Relaxed crystal structures

SbBr3 (Pnma), relaxed in r2SCAN+D4:
{"group": "Pnma", "cell": {"a": 12.611, "b": 10.105, "c": 4.352}, "sites": [["Sb", "4c", 0.2277, 0.25, 0.2336], ["Br", "4c", 0.4003, 0.25, 0.5323], ["Br", "8d", 0.1342, 0.0694, 0.5398]]}

SbOBr (P21/m), relaxed in r2SCAN+D4:
{"group": "P2_1/m", "cell": {"a": 6.542, "b": 4.149, "c": 5.989, "beta": 113.25}, "sites": [["Sb", "2e", 0.2199, 0.25, 0.1107], ["O", "2e", 0.8865, 0.25, 0.9599], ["Br", "2e", 0.2838, 0.25, 0.7088]]}

SbOBr (C2/m), relaxed in r2SCAN+D4:
{"group": "C2/m", "cell": {"a": 11.195, "b": 4.136, "c": 6.557, "beta": 107.79}, "sites": [["Sb", "4i", 0.191, 0, 0.2908], ["O", "4i", 0.2666, 0, 0.61], ["Br", "4i", 0.3981, 0, 0.1891]]}

SbBr2 (C2/m), relaxed in r2SCAN+D4:
{"group": "C2/m", "cell": {"a": 4.827, "b": 13.382, "c": 6.63, "beta": 93.15}, "sites": [["Sb", "4i", 0.0541, 0, 0.2185], ["Br", "8j", 0.2159, 0.3556, 0.2533]]}

AlSbBr5 (P-1), relaxed in r2SCAN+D4:
{"group": "P-1", "cell": {"a": 7.673, "b": 7.528, "c": 10.128, "alpha": 97.17, "beta": 111.93, "gamma": 78.43}, "sites": [["Sb", "2i", -0.0169, 0.1738, 0.9356], ["Al", "2i", 0.7276, 0.2658, 0.2634], ["Br", "2i", 0.6444, 0.1637, 0.7801], ["Br", "2i", 0.9396, 0.3758, 0.1828], ["Br", "2i", 0.8696, 0.9592, 0.2948], ["Br", "2i", 0.4361, 0.2916, 0.0864], ["Br", "2i", 0.7397, 0.4158, 0.4721]]}

SbBr2 (P4/nbm), relaxed in r2SCAN+D4:
{"group": "P4/nbm", "origin": 1, "cell": {"a": 7.524, "c": 6.817}, "sites": [["Sb", "4g", 0, 0, 0.2203], ["Br", "8m", 0.17, 0.67, 0.2434]]}

SbOBr (Pnma), relaxed in r2SCAN+D4:
{"group": "Pnma", "cell": {"a": 10.385, "b": 4.156, "c": 6.901}, "sites": [["Sb", "4c", 0.0581, 0.25, 0.8286], ["O", "4c", 0.962, 0.25, 0.0804], ["Br", "4c", 0.2914, 0.25, -0.031]]}
